Relaxed structures from a DFT study of these cases:
- a 2-atom Pd cluster on hydroxylated α-Al2O3(0001), with 15.3 bridging OH per nm²
- a single Pd adatom on hydroxylated α-Al2O3(0001), with 15.3 bridging OH per nm²
- a 3-atom Pd cluster on hydroxylated α-Al2O3(0001), with 15.3 bridging OH per nm²
- a 4-atom Pd cluster on hydroxylated α-Al2O3(0001), with 15.3 bridging OH per nm²
- a 5-atom Pd cluster on hydroxylated α-Al2O3(0001), with 15.3 bridging OH per nm²
- a 6-atom Pd cluster on hydroxylated α-Al2O3(0001), with 15.3 bridging OH per nm²

They can include metastable forms and reference structures, such as a clean host or a free molecule. Learned potentials proposed many of the starting structures, and made any amorphous part.

A slab (Al49H21O84Pd4, net moment 2 μB), relaxed in PBEsol with the first 35 atoms held:
158
Lattice="12.5758 0 0 -6.2879 10.891 0 0 0 26" pbc="T T F"
Al 0.001 0 2
Al 8.085 1.556 2
Al 3.594 3.112 2
Al -0.897 4.668 2
Al 7.187 6.224 2
Al 2.696 7.78 2
Al -1.796 9.336 2
O 11.002 0.59 2.137
O 1.299 1.069 2.137
O 3.871 1.453 2.137
O 6.511 2.146 2.137
O 9.383 2.625 2.137
O -0.621 3.009 2.137
O 2.019 3.702 2.137
O 4.892 4.181 2.137
O 7.464 4.565 2.137
O -2.472 5.258 2.137
O 0.401 5.737 2.137
O 2.972 6.121 2.137
O 5.612 6.814 2.137
O -4.091 7.293 2.137
O -1.519 7.677 2.137
O 1.121 8.369 2.137
O 3.994 8.848 2.137
O 6.565 9.233 2.137
O -3.37 9.925 2.137
O -0.498 10.404 2.137
O 2.074 10.788 2.137
Al 5.39 1.038 3.002
Al 0.899 2.594 3.002
Al 8.984 4.149 3.002
Al 4.492 5.705 3.002
Al 0.001 7.261 3.002
Al -4.49 8.817 3.002
Al 3.594 10.373 3.002
Al 2.694 0.52 3.292
Al 10.779 2.074 3.295
Al 6.288 3.63 3.295
Al 1.798 5.186 3.295
Al -2.694 6.74 3.289
Al 5.39 8.299 3.292
Al 0.9 9.855 3.291
O 4.281 0.072 4.279
O 6.788 0.557 4.29
O 9.598 0.932 4.291
O -0.219 1.625 4.293
O 2.297 2.111 4.294
O 5.107 2.489 4.295
O 7.866 3.175 4.291
O 10.38 3.668 4.293
O 0.619 4.046 4.295
O 3.376 4.734 4.295
O 5.886 5.225 4.291
O 8.704 5.594 4.285
O -1.112 6.284 4.287
O 1.398 6.778 4.293
O 4.211 7.155 4.293
O 6.962 7.847 4.279
O -3.096 8.336 4.276
O -0.276 8.714 4.28
O 2.478 9.401 4.291
O 4.988 9.893 4.289
O -4.779 10.269 4.284
Al -1.795 9.336 5.135
Al 8.085 1.552 5.172
Al 3.593 3.11 5.174
Al -0.896 4.663 5.172
Al 7.186 6.224 5.153
Al 2.698 7.778 5.168
Al 6.283 10.889 5.169
Al 5.389 1.037 5.627
Al 0.893 2.594 5.63
Al 8.976 4.142 5.625
Al 4.488 5.702 5.632
Al 0.006 7.259 5.617
Al -4.495 8.826 5.613
Al 3.587 10.374 5.627
O 8.27 7.169 6.431
O -1.522 7.886 6.436
O -3.166 9.857 6.428
O 8.357 0.119 6.489
O 11.183 0.473 6.493
O 1.101 0.957 6.484
O 3.874 1.664 6.504
O 6.694 2.028 6.494
O 9.196 2.517 6.49
O -0.624 3.24 6.49
O 2.205 3.586 6.496
O 4.705 4.07 6.495
O 7.453 4.779 6.477
O -2.284 5.146 6.495
O 0.205 5.64 6.513
O 2.971 6.343 6.49
O 5.79 6.702 6.51
O 1.309 8.256 6.487
O 3.807 8.743 6.489
O 6.556 9.441 6.479
O -0.68 10.298 6.489
Al 2.679 0.516 7.405
Al 10.779 2.076 7.417
Al 6.289 3.62 7.422
Al 1.802 5.182 7.426
Al -2.724 6.736 7.358
Al 5.38 8.3 7.411
Al 0.905 9.845 7.426
Al 7.169 6.217 7.74
Al -1.804 9.332 7.686
Al 12.549 0.022 7.764
Al 8.057 1.57 7.763
Al 3.576 3.123 7.769
Al -0.925 4.698 7.774
Al 2.676 7.797 7.754
O -3.06 8.248 8.37
H 7.612 8.397 8.465
O 9.605 1.081 8.602
O 2.433 1.985 8.621
O 5.119 2.634 8.613
O 0.618 4.208 8.616
O 8.718 5.753 8.576
O 4.231 7.319 8.615
O -0.284 8.826 8.56
O -4.755 10.442 8.554
O 6.916 0.427 8.65
O -0.43 1.554 8.658
H 0.346 2.164 8.677
O 7.665 3.102 8.664
O -2.054 3.562 8.654
H 8.43 3.728 8.687
O 3.175 4.654 8.672
O 6.042 5.109 8.661
H 3.943 5.274 8.695
O -1.321 6.262 8.728
O 1.553 6.663 8.653
H -0.567 6.908 8.656
O 6.854 7.787 8.691
O 2.28 9.326 8.662
O 5.156 9.76 8.66
H 3.035 9.961 8.677
H 4.867 0.528 8.784
O -2.202 10.806 8.757
H -3.02 8.12 9.373
H 7.321 0.101 9.471
H 9.773 1.357 9.514
H 2.71 1.673 9.497
H 5.282 2.934 9.518
H -1.631 3.242 9.468
H 0.796 4.486 9.525
H 6.497 4.798 9.462
H 8.868 6.125 9.487
H 1.978 6.361 9.472
H 4.346 7.654 9.515
H -0.255 9.009 9.517
H 5.602 9.481 9.48
H -4.477 10.259 9.482
Pd -2.085 7.064 10.797
Pd 7.935 7.96 10.809
Pd -2.604 9.739 10.77
Pd -3.095 8.278 12.747

A slab (Al49H21O84Pd4, net moment 2 μB), relaxed in rev-vdW-DF2 with the first 35 atoms held:
158
Lattice="12.5758 0 0 -6.2879 10.891 0 0 0 26" pbc="T T F"
Al 0.001 0 2
Al 8.085 1.556 2
Al 3.594 3.112 2
Al -0.897 4.668 2
Al 7.187 6.224 2
Al 2.696 7.78 2
Al -1.796 9.336 2
O 11.002 0.59 2.137
O 1.299 1.069 2.137
O 3.871 1.453 2.137
O 6.511 2.146 2.137
O 9.383 2.625 2.137
O -0.621 3.009 2.137
O 2.019 3.702 2.137
O 4.892 4.181 2.137
O 7.464 4.565 2.137
O -2.472 5.258 2.137
O 0.401 5.737 2.137
O 2.972 6.121 2.137
O 5.612 6.814 2.137
O -4.091 7.293 2.137
O -1.519 7.677 2.137
O 1.121 8.369 2.137
O 3.994 8.848 2.137
O 6.565 9.233 2.137
O -3.37 9.925 2.137
O -0.498 10.404 2.137
O 2.074 10.788 2.137
Al 5.39 1.038 3.002
Al 0.899 2.594 3.002
Al 8.984 4.149 3.002
Al 4.492 5.705 3.002
Al 0.001 7.261 3.002
Al -4.49 8.817 3.002
Al 3.594 10.373 3.002
Al 2.695 0.52 3.3
Al 10.779 2.075 3.303
Al 6.289 3.63 3.303
Al 1.798 5.186 3.303
Al -2.694 6.74 3.297
Al 5.39 8.299 3.3
Al 0.9 9.855 3.299
O 4.28 0.071 4.29
O 6.79 0.557 4.3
O 9.598 0.934 4.301
O -0.219 1.624 4.303
O 2.299 2.112 4.303
O 5.107 2.49 4.305
O 7.866 3.175 4.302
O 10.382 3.668 4.302
O 0.618 4.047 4.305
O 3.375 4.733 4.305
O 5.888 5.225 4.301
O 8.703 5.596 4.295
O -1.112 6.284 4.297
O 1.4 6.778 4.302
O 4.21 7.156 4.303
O 6.962 7.846 4.29
O -3.094 8.337 4.286
O -0.277 8.715 4.29
O 2.478 9.401 4.301
O 4.99 9.893 4.299
O -4.779 10.27 4.295
Al 12.572 -0.001 5.182
Al 8.086 1.553 5.186
Al 3.594 3.11 5.189
Al -0.896 4.664 5.185
Al 7.187 6.225 5.169
Al 2.699 7.779 5.182
Al -1.794 9.336 5.153
Al 5.39 1.038 5.644
Al 0.894 2.594 5.646
Al 8.977 4.144 5.642
Al 4.489 5.702 5.648
Al 0.007 7.259 5.634
Al -4.494 8.826 5.63
Al 3.588 10.374 5.643
O 8.358 0.118 6.51
O 11.183 0.477 6.513
O 1.106 0.96 6.505
O 3.874 1.663 6.524
O 6.694 2.032 6.514
O 9.199 2.519 6.51
O -0.624 3.237 6.511
O 2.204 3.587 6.516
O 4.708 4.071 6.515
O 7.454 4.779 6.499
O -2.284 5.149 6.513
O 0.209 5.639 6.53
O 2.971 6.34 6.512
O 5.791 6.704 6.527
O 8.277 7.173 6.456
O -1.52 7.886 6.46
O 1.31 8.258 6.506
O 3.81 8.743 6.509
O 6.558 9.443 6.503
O -3.17 9.851 6.457
O -0.678 10.3 6.509
Al 2.683 0.514 7.434
Al 10.78 2.077 7.445
Al 6.291 3.623 7.449
Al -2.718 6.739 7.389
Al 5.383 8.299 7.44
Al 1.803 5.181 7.452
Al 0.907 9.847 7.451
Al -1.801 9.335 7.719
Al 12.549 0.024 7.787
Al 8.059 1.572 7.788
Al 3.577 3.123 7.794
Al -0.923 4.696 7.796
Al 7.171 6.225 7.767
Al 2.677 7.797 7.78
O -3.038 8.245 8.43
H 7.59 8.414 8.53
O 9.606 1.085 8.633
O 5.119 2.636 8.643
O 0.62 4.205 8.643
O 8.719 5.755 8.604
O 4.23 7.317 8.643
O -0.279 8.836 8.591
O -4.76 10.43 8.589
O 6.916 0.435 8.677
O -0.426 1.551 8.691
O 2.436 1.985 8.658
H 0.342 2.164 8.722
O 7.667 3.101 8.694
O -2.059 3.568 8.679
H 8.427 3.727 8.729
O 3.175 4.651 8.702
O 6.038 5.118 8.687
H 3.939 5.271 8.738
O -1.313 6.253 8.748
O 1.542 6.669 8.676
H -0.553 6.886 8.69
O 6.843 7.787 8.716
O 2.282 9.322 8.693
O 5.145 9.77 8.681
H 3.038 9.951 8.721
H 4.856 0.54 8.808
O -2.203 10.812 8.776
H -2.987 8.111 9.423
H 7.285 0.137 9.524
H 2.712 1.705 9.544
H -1.683 3.282 9.526
H 6.452 4.833 9.518
H 8.868 6.085 9.523
H 1.918 6.399 9.528
H -0.216 9.004 9.547
H 5.541 9.515 9.532
H -4.522 10.366 9.537
H 9.772 1.334 9.552
H 5.283 2.908 9.557
H 0.796 4.453 9.561
H 4.352 7.614 9.556
Pd -2.047 7.031 10.903
Pd 7.939 7.938 10.936
Pd -2.581 9.749 10.884
Pd -3.055 8.259 12.884

A slab (Al49H21O84Pd5, net moment 2 μB), relaxed in r2SCAN+rVV10 with the first 35 atoms held:
159
Lattice="12.5758 0 0 -6.2879 10.891 0 0 0 26" pbc="T T F"
Al 0.001 0 2
Al 8.085 1.556 2
Al 3.594 3.112 2
Al -0.897 4.668 2
Al 7.187 6.224 2
Al 2.696 7.78 2
Al -1.796 9.336 2
O 11.002 0.59 2.137
O 1.299 1.069 2.137
O 3.871 1.453 2.137
O 6.511 2.146 2.137
O 9.383 2.625 2.137
O -0.621 3.009 2.137
O 2.019 3.702 2.137
O 4.892 4.181 2.137
O 7.464 4.565 2.137
O -2.472 5.258 2.137
O 0.401 5.737 2.137
O 2.972 6.121 2.137
O 5.612 6.814 2.137
O -4.091 7.293 2.137
O -1.519 7.677 2.137
O 1.121 8.369 2.137
O 3.994 8.848 2.137
O 6.565 9.233 2.137
O -3.37 9.925 2.137
O -0.498 10.404 2.137
O 2.074 10.788 2.137
Al 5.39 1.038 3.002
Al 0.899 2.594 3.002
Al 8.984 4.149 3.002
Al 4.492 5.705 3.002
Al 0.001 7.261 3.002
Al -4.49 8.817 3.002
Al 3.594 10.373 3.002
Al 2.696 0.517 3.275
Al 10.78 2.075 3.277
Al 6.29 3.632 3.277
Al 1.797 5.188 3.278
Al -2.695 6.742 3.28
Al 5.39 8.298 3.281
Al 0.899 9.853 3.28
O 4.28 0.06 4.276
O 6.791 0.558 4.28
O 9.597 0.932 4.282
O -0.221 1.621 4.269
O 2.297 2.117 4.269
O 5.111 2.492 4.271
O 7.87 3.176 4.281
O 10.381 3.673 4.278
O 0.609 4.045 4.276
O 3.383 4.736 4.272
O 5.891 5.228 4.28
O 8.698 5.6 4.28
O -1.115 6.29 4.281
O 1.401 6.782 4.283
O 4.206 7.156 4.285
O 6.97 7.84 4.28
O -3.092 8.338 4.28
O -0.283 8.713 4.283
O 2.479 9.399 4.283
O 4.99 9.896 4.279
O -4.774 10.263 4.274
Al 0 0 5.143
Al 3.597 3.113 5.131
Al 8.088 1.556 5.157
Al -0.901 4.668 5.155
Al 7.187 6.221 5.16
Al 2.696 7.779 5.162
Al -1.795 9.331 5.157
Al 5.398 1.035 5.603
Al 0.897 2.601 5.599
Al 8.978 4.151 5.612
Al 4.492 5.706 5.614
Al -0.003 7.262 5.614
Al -4.497 8.812 5.61
Al 3.592 10.37 5.617
O 1.091 0.948 6.417
O 3.876 1.666 6.427
O 2.218 3.624 6.427
O 8.365 0.119 6.474
O 11.181 0.479 6.486
O 6.698 2.031 6.469
O 9.196 2.521 6.47
O -0.623 3.223 6.467
O 4.708 4.077 6.473
O 7.463 4.787 6.472
O -2.291 5.142 6.474
O 0.206 5.63 6.467
O 2.978 6.331 6.486
O 5.796 6.698 6.477
O 8.298 7.188 6.473
O -1.519 7.903 6.472
O 1.307 8.25 6.479
O 3.807 8.741 6.477
O 6.556 9.447 6.457
O -3.179 9.812 6.471
O -0.686 10.304 6.486
Al 2.675 0.511 7.344
Al 10.77 2.076 7.39
Al 6.297 3.624 7.403
Al 1.784 5.182 7.386
Al -2.696 6.745 7.4
Al 5.393 8.294 7.406
Al 0.907 9.848 7.405
Al 12.564 0.002 7.713
Al 8.068 1.571 7.729
Al 3.587 3.11 7.677
Al -0.926 4.691 7.73
Al 7.16 6.24 7.736
Al 2.681 7.789 7.739
Al -1.815 9.357 7.737
O 2.366 2.008 8.38
H 0.384 2.186 8.454
O 5.111 2.63 8.546
O 0.624 4.215 8.541
O -4.753 10.429 8.531
O 6.942 0.443 8.614
H 4.848 0.635 8.605
O 9.618 1.108 8.583
O -0.351 1.566 8.64
O 7.667 3.093 8.632
O -2.034 3.546 8.617
O 6.03 5.101 8.619
O 8.705 5.769 8.576
O -1.329 6.211 8.63
O 1.55 6.649 8.601
O 4.22 7.321 8.588
O 6.765 7.765 8.634
O -2.947 8.236 8.614
O -0.277 8.882 8.583
O 2.274 9.312 8.639
O 5.153 9.789 8.626
O 4.09 0.021 8.669
H 8.416 3.712 8.66
O 3.176 4.585 8.715
H -0.575 6.823 8.665
H 7.514 8.386 8.664
H 3.029 9.924 8.676
H 3.938 5.196 8.752
H 2.372 1.866 9.361
H 7.303 0.181 9.465
H 9.747 1.388 9.491
H 5.196 2.822 9.484
H -1.656 3.296 9.466
H 0.835 4.26 9.483
H 6.401 4.813 9.457
H 8.873 6.011 9.486
H 1.843 6.383 9.477
H 4.378 7.601 9.491
H -2.594 7.975 9.468
H -0.113 9.128 9.494
H 5.554 9.537 9.464
H -4.614 10.673 9.469
Pd 3.415 0.783 10.79
Pd 0.679 1.738 10.813
Pd 2.767 3.471 10.778
Pd -4.818 10.442 12.009
Pd 2.284 1.909 12.767

A slab (Al49H21O84Pd5, net moment 2 μB), relaxed in r2SCAN+rVV10 with the first 35 atoms held:
159
Lattice="12.5758 0 0 -6.2879 10.891 0 0 0 26" pbc="T T F"
Al 0.001 0 2
Al 8.085 1.556 2
Al 3.594 3.112 2
Al -0.897 4.668 2
Al 7.187 6.224 2
Al 2.696 7.78 2
Al -1.796 9.336 2
O 11.002 0.59 2.137
O 1.299 1.069 2.137
O 3.871 1.453 2.137
O 6.511 2.146 2.137
O 9.383 2.625 2.137
O -0.621 3.009 2.137
O 2.019 3.702 2.137
O 4.892 4.181 2.137
O 7.464 4.565 2.137
O -2.472 5.258 2.137
O 0.401 5.737 2.137
O 2.972 6.121 2.137
O 5.612 6.814 2.137
O -4.091 7.293 2.137
O -1.519 7.677 2.137
O 1.121 8.369 2.137
O 3.994 8.848 2.137
O 6.565 9.233 2.137
O -3.37 9.925 2.137
O -0.498 10.404 2.137
O 2.074 10.788 2.137
Al 5.39 1.038 3.002
Al 0.899 2.594 3.002
Al 8.984 4.149 3.002
Al 4.492 5.705 3.002
Al 0.001 7.261 3.002
Al -4.49 8.817 3.002
Al 3.594 10.373 3.002
Al 2.695 0.518 3.284
Al 10.781 2.074 3.283
Al 6.289 3.629 3.278
Al 1.797 5.188 3.28
Al -2.692 6.744 3.28
Al 5.39 8.3 3.28
Al 0.898 9.854 3.283
O 4.275 0.063 4.282
O 6.789 0.559 4.283
O 9.599 0.934 4.286
O -0.216 1.62 4.286
O 2.295 2.115 4.281
O 5.108 2.484 4.276
O 7.872 3.172 4.279
O 10.383 3.669 4.283
O 0.615 4.044 4.283
O 3.371 4.734 4.27
O 5.889 5.227 4.268
O 8.704 5.602 4.271
O -1.113 6.288 4.282
O 1.397 6.784 4.279
O 4.203 7.157 4.275
O 6.977 7.849 4.271
O -3.091 8.339 4.28
O -0.284 8.712 4.281
O 2.477 9.403 4.282
O 4.993 9.894 4.283
O -4.776 10.268 4.286
Al 3.593 3.113 5.141
Al 7.188 6.225 5.125
Al 8.087 1.552 5.159
Al -0.894 4.667 5.155
Al 2.692 7.779 5.154
Al -1.795 9.333 5.157
Al -6.288 10.889 5.162
Al 5.385 1.033 5.613
Al 0.895 2.59 5.62
Al 8.991 4.147 5.606
Al 4.49 5.714 5.601
Al -0.003 7.263 5.614
Al -4.491 8.818 5.614
Al 3.589 10.374 5.617
O 4.683 4.06 6.419
O 7.466 4.777 6.427
O 5.814 6.739 6.417
O 8.36 0.127 6.473
O 11.187 0.473 6.478
O 1.112 0.959 6.477
O 3.862 1.668 6.461
O 6.7 2.037 6.475
O 9.19 2.527 6.491
O -0.62 3.23 6.474
O 2.198 3.591 6.484
O -2.282 5.144 6.467
O 0.215 5.633 6.471
O 2.965 6.331 6.46
O 8.305 7.186 6.468
O -1.521 7.899 6.469
O 1.303 8.255 6.473
O 3.798 8.74 6.462
O 6.568 9.444 6.483
O -3.186 9.809 6.474
O -0.683 10.299 6.471
Al 6.267 3.629 7.345
Al 2.696 0.51 7.402
Al 10.785 2.07 7.405
Al 1.787 5.188 7.391
Al -2.684 6.736 7.399
Al 5.375 8.293 7.386
Al 0.9 9.856 7.397
Al 12.558 0.008 7.744
Al 8.061 1.585 7.745
Al 3.578 3.109 7.708
Al -0.914 4.683 7.729
Al 7.184 6.225 7.666
Al 2.669 7.801 7.731
Al -1.819 9.351 7.733
O 5.956 5.135 8.373
O 5.122 2.655 8.546
H 3.966 5.304 8.453
O 8.703 5.74 8.539
O 4.22 7.329 8.526
O 6.934 0.454 8.619
O 9.6 1.108 8.585
O -0.424 1.533 8.64
O 2.454 2.007 8.622
O -2.039 3.556 8.617
H 8.406 3.754 8.647
O 0.635 4.22 8.585
O 3.242 4.669 8.637
O -1.317 6.205 8.631
O 1.57 6.655 8.626
O -2.953 8.214 8.611
O -0.276 8.878 8.573
O 2.266 9.323 8.631
O 5.141 9.76 8.601
O -4.763 10.429 8.582
O -2.22 10.873 8.632
H 4.82 0.599 8.667
H 0.331 2.144 8.677
O 7.656 3.129 8.693
H -0.57 6.826 8.662
O 6.785 7.708 8.693
H 7.541 8.327 8.718
H 3.027 9.926 8.661
H 5.942 5.031 9.359
H 7.301 0.172 9.46
H 9.78 1.341 9.496
H 2.845 1.732 9.456
H 5.307 2.952 9.458
H -1.669 3.29 9.462
H 0.765 4.514 9.488
H 8.813 5.89 9.481
H 1.968 6.416 9.471
H 4.395 7.308 9.487
H -2.603 7.932 9.46
H -0.107 9.11 9.486
H 5.391 9.474 9.483
H -4.598 10.669 9.493
Pd 6.829 3.99 10.83
Pd 4.216 4.803 10.788
Pd 6.408 6.707 10.757
Pd 4.094 7.173 11.878
Pd 5.722 5.309 12.758

A slab (Al49H21O84Pd5, net moment 2 μB), relaxed in r2SCAN+rVV10 with the first 35 atoms held:
159
Lattice="12.5758 0 0 -6.2879 10.891 0 0 0 26" pbc="T T F"
Al 0.001 0 2
Al 8.085 1.556 2
Al 3.594 3.112 2
Al -0.897 4.668 2
Al 7.187 6.224 2
Al 2.696 7.78 2
Al -1.796 9.336 2
O 11.002 0.59 2.137
O 1.299 1.069 2.137
O 3.871 1.453 2.137
O 6.511 2.146 2.137
O 9.383 2.625 2.137
O -0.621 3.009 2.137
O 2.019 3.702 2.137
O 4.892 4.181 2.137
O 7.464 4.565 2.137
O -2.472 5.258 2.137
O 0.401 5.737 2.137
O 2.972 6.121 2.137
O 5.612 6.814 2.137
O -4.091 7.293 2.137
O -1.519 7.677 2.137
O 1.121 8.369 2.137
O 3.994 8.848 2.137
O 6.565 9.233 2.137
O -3.37 9.925 2.137
O -0.498 10.404 2.137
O 2.074 10.788 2.137
Al 5.39 1.038 3.002
Al 0.899 2.594 3.002
Al 8.984 4.149 3.002
Al 4.492 5.705 3.002
Al 0.001 7.261 3.002
Al -4.49 8.817 3.002
Al 3.594 10.373 3.002
Al 2.695 0.518 3.28
Al 10.78 2.073 3.279
Al 6.29 3.631 3.28
Al 1.799 5.188 3.276
Al -2.695 6.744 3.277
Al 5.39 8.298 3.283
Al 0.9 9.854 3.281
O 4.276 0.065 4.282
O 6.79 0.558 4.281
O 9.601 0.932 4.283
O -0.214 1.615 4.277
O 2.297 2.111 4.277
O 5.108 2.488 4.281
O 7.867 3.177 4.281
O 10.376 3.675 4.27
O 0.618 4.042 4.269
O 3.382 4.732 4.278
O 5.89 5.226 4.282
O 8.696 5.601 4.28
O -1.12 6.292 4.266
O 1.402 6.785 4.273
O 4.209 7.156 4.282
O 6.97 7.846 4.284
O -3.093 8.338 4.281
O -0.286 8.711 4.281
O 2.482 9.402 4.281
O 4.992 9.895 4.286
O -4.774 10.267 4.284
Al 3.597 3.108 5.147
Al -0.898 4.67 5.123
Al 8.088 1.554 5.155
Al 7.186 6.223 5.156
Al 2.696 7.78 5.156
Al -1.799 9.335 5.156
Al -6.285 10.889 5.158
Al 5.392 1.033 5.615
Al 0.898 2.593 5.604
Al 8.975 4.151 5.61
Al 4.493 5.704 5.613
Al -0.003 7.27 5.602
Al -4.496 8.817 5.615
Al 3.595 10.37 5.619
O -0.652 3.215 6.415
O 2.228 3.591 6.445
O 0.195 5.633 6.418
O 8.367 0.119 6.471
O 11.19 0.48 6.489
O 1.111 0.968 6.478
O 3.872 1.67 6.464
O 6.696 2.03 6.472
O 9.192 2.52 6.462
O 4.707 4.078 6.483
O 7.462 4.789 6.47
O -2.295 5.16 6.464
O 2.972 6.332 6.466
O 5.797 6.7 6.473
O 8.296 7.189 6.472
O -1.52 7.887 6.476
O 1.312 8.259 6.457
O 3.808 8.737 6.475
O 6.562 9.457 6.472
O -3.184 9.806 6.473
O -0.681 10.29 6.469
Al 1.779 5.187 7.349
Al 2.704 0.508 7.396
Al 10.769 2.079 7.389
Al 6.296 3.626 7.403
Al -2.706 6.742 7.393
Al 5.387 8.292 7.404
Al 0.908 9.846 7.396
Al 12.559 0.011 7.736
Al 8.067 1.569 7.729
Al 3.584 3.118 7.715
Al -0.926 4.668 7.665
Al 7.163 6.24 7.731
Al 2.668 7.782 7.738
Al -1.807 9.349 7.732
O 0.635 4.16 8.384
H 0.391 2.176 8.51
O 1.514 6.646 8.542
O 6.944 0.436 8.611
O 9.618 1.116 8.587
O 2.446 2 8.594
O 5.117 2.649 8.573
O 7.668 3.093 8.631
O -2.052 3.564 8.575
O 6.042 5.107 8.621
O 8.714 5.774 8.578
H -0.509 6.796 8.615
O 4.213 7.309 8.572
O 6.763 7.763 8.634
O -2.92 8.205 8.62
O -0.267 8.869 8.567
O 2.271 9.305 8.638
O 5.142 9.783 8.625
O -4.763 10.431 8.578
O -2.219 10.869 8.63
H 4.819 0.595 8.667
O -0.368 1.573 8.655
H 8.424 3.703 8.658
O 3.165 4.619 8.695
H 3.9 5.26 8.729
O -1.264 6.175 8.678
H 7.511 8.382 8.66
H 3.031 9.911 8.677
H 0.734 4.28 9.362
H 7.315 0.158 9.451
H 9.751 1.431 9.483
H 2.758 1.754 9.469
H 5.272 2.885 9.488
H -1.681 3.375 9.461
H 6.422 4.831 9.458
H 8.853 6.033 9.49
H 1.616 6.411 9.484
H 4.352 7.51 9.497
H -2.544 7.944 9.465
H -0.082 9.063 9.485
H 5.512 9.491 9.462
H -4.587 10.674 9.487
Pd 0.001 2.672 10.814
Pd 2.182 4.351 10.779
Pd -0.589 5.314 10.811
Pd 1.421 6.56 11.927
Pd 0.607 4.228 12.77

A slab (Al49H21O84Pd5, net moment 2 μB), relaxed in PBEsol with the first 35 atoms held:
159
Lattice="12.5758 0 0 -6.2879 10.891 0 0 0 26" pbc="T T F"
Al 0.001 0 2
Al 8.085 1.556 2
Al 3.594 3.112 2
Al -0.897 4.668 2
Al 7.187 6.224 2
Al 2.696 7.78 2
Al -1.796 9.336 2
O 11.002 0.59 2.137
O 1.299 1.069 2.137
O 3.871 1.453 2.137
O 6.511 2.146 2.137
O 9.383 2.625 2.137
O -0.621 3.009 2.137
O 2.019 3.702 2.137
O 4.892 4.181 2.137
O 7.464 4.565 2.137
O -2.472 5.258 2.137
O 0.401 5.737 2.137
O 2.972 6.121 2.137
O 5.612 6.814 2.137
O -4.091 7.293 2.137
O -1.519 7.677 2.137
O 1.121 8.369 2.137
O 3.994 8.848 2.137
O 6.565 9.233 2.137
O -3.37 9.925 2.137
O -0.498 10.404 2.137
O 2.074 10.788 2.137
Al 5.39 1.038 3.002
Al 0.899 2.594 3.002
Al 8.984 4.149 3.002
Al 4.492 5.705 3.002
Al 0.001 7.261 3.002
Al -4.49 8.817 3.002
Al 3.594 10.373 3.002
Al 2.695 0.518 3.295
Al 10.781 2.074 3.295
Al 6.289 3.628 3.289
Al 1.797 5.188 3.292
Al -2.692 6.744 3.291
Al 5.39 8.3 3.292
Al 0.898 9.854 3.295
O 4.273 0.065 4.291
O 6.787 0.557 4.293
O 9.602 0.935 4.296
O -0.218 1.622 4.295
O 2.293 2.113 4.291
O 5.11 2.483 4.285
O 7.871 3.173 4.288
O 10.381 3.666 4.293
O 0.618 4.043 4.293
O 3.369 4.735 4.279
O 5.887 5.225 4.276
O 8.707 5.602 4.28
O -1.115 6.29 4.291
O 1.395 6.782 4.289
O 4.204 7.157 4.284
O 6.976 7.852 4.279
O -3.093 8.336 4.29
O -0.282 8.712 4.291
O 2.475 9.405 4.292
O 4.992 9.892 4.294
O -4.774 10.268 4.296
Al 7.188 6.225 5.135
Al 8.087 1.552 5.173
Al 3.592 3.113 5.152
Al -0.894 4.667 5.168
Al 2.691 7.779 5.168
Al -1.796 9.332 5.17
Al -6.288 10.889 5.176
Al 5.384 1.032 5.625
Al 0.894 2.59 5.632
Al 8.989 4.147 5.618
Al 4.489 5.715 5.614
Al -0.005 7.263 5.626
Al -4.493 8.817 5.627
Al 3.588 10.374 5.63
O 4.679 4.056 6.431
O 7.463 4.775 6.44
O 5.816 6.746 6.428
O 8.359 0.129 6.491
O 11.187 0.473 6.498
O 1.111 0.957 6.496
O 3.86 1.667 6.477
O 6.7 2.036 6.497
O 9.187 2.53 6.515
O -0.622 3.231 6.491
O 2.197 3.591 6.508
O -2.283 5.144 6.486
O 0.213 5.633 6.49
O 2.963 6.33 6.479
O 8.305 7.185 6.487
O -1.522 7.9 6.487
O 1.302 8.254 6.493
O 3.795 8.738 6.48
O 6.567 9.443 6.505
O -3.187 9.808 6.493
O -0.684 10.298 6.49
Al 2.694 0.508 7.422
Al 10.785 2.07 7.427
Al 6.26 3.628 7.362
Al 1.784 5.189 7.414
Al -2.684 6.735 7.42
Al 5.37 8.293 7.408
Al 0.899 9.857 7.416
Al 3.577 3.105 7.735
Al 7.181 6.221 7.687
Al 12.556 0.007 7.773
Al 8.058 1.588 7.776
Al -0.917 4.685 7.756
Al 2.667 7.802 7.762
Al -1.823 9.351 7.761
O 5.926 5.141 8.372
H 3.998 5.313 8.463
O 9.601 1.096 8.617
O 5.125 2.639 8.573
O 0.638 4.209 8.616
O 8.704 5.714 8.56
O 4.225 7.318 8.55
O -2.964 8.208 8.646
O -0.275 8.861 8.601
O 5.13 9.757 8.629
O -4.761 10.412 8.611
O 6.93 0.449 8.656
H 4.836 0.617 8.686
O -0.418 1.54 8.674
O 2.448 2 8.657
H 0.351 2.158 8.697
O 7.658 3.147 8.738
O -2.04 3.551 8.656
H 8.411 3.792 8.672
O 3.26 4.675 8.678
O -1.314 6.215 8.662
O 1.569 6.648 8.666
H -0.557 6.848 8.68
O 6.795 7.703 8.745
O 2.267 9.334 8.66
H 3.044 9.943 8.676
O -2.216 10.882 8.664
H 7.57 8.325 8.765
H 5.911 5.042 9.381
H 7.357 0.127 9.467
H 9.781 1.373 9.526
H 2.892 1.692 9.465
H 5.316 2.988 9.486
H -1.608 3.247 9.472
H 0.762 4.548 9.515
H 8.782 5.893 9.512
H 2.023 6.386 9.491
H 4.417 7.265 9.525
H -2.561 7.888 9.471
H -0.108 9.135 9.513
H 5.402 9.438 9.506
H -4.596 10.693 9.522
Pd 6.419 6.681 10.737
Pd 6.829 3.982 10.787
Pd 4.23 4.792 10.774
Pd 4.139 7.132 11.889
Pd 5.755 5.268 12.726
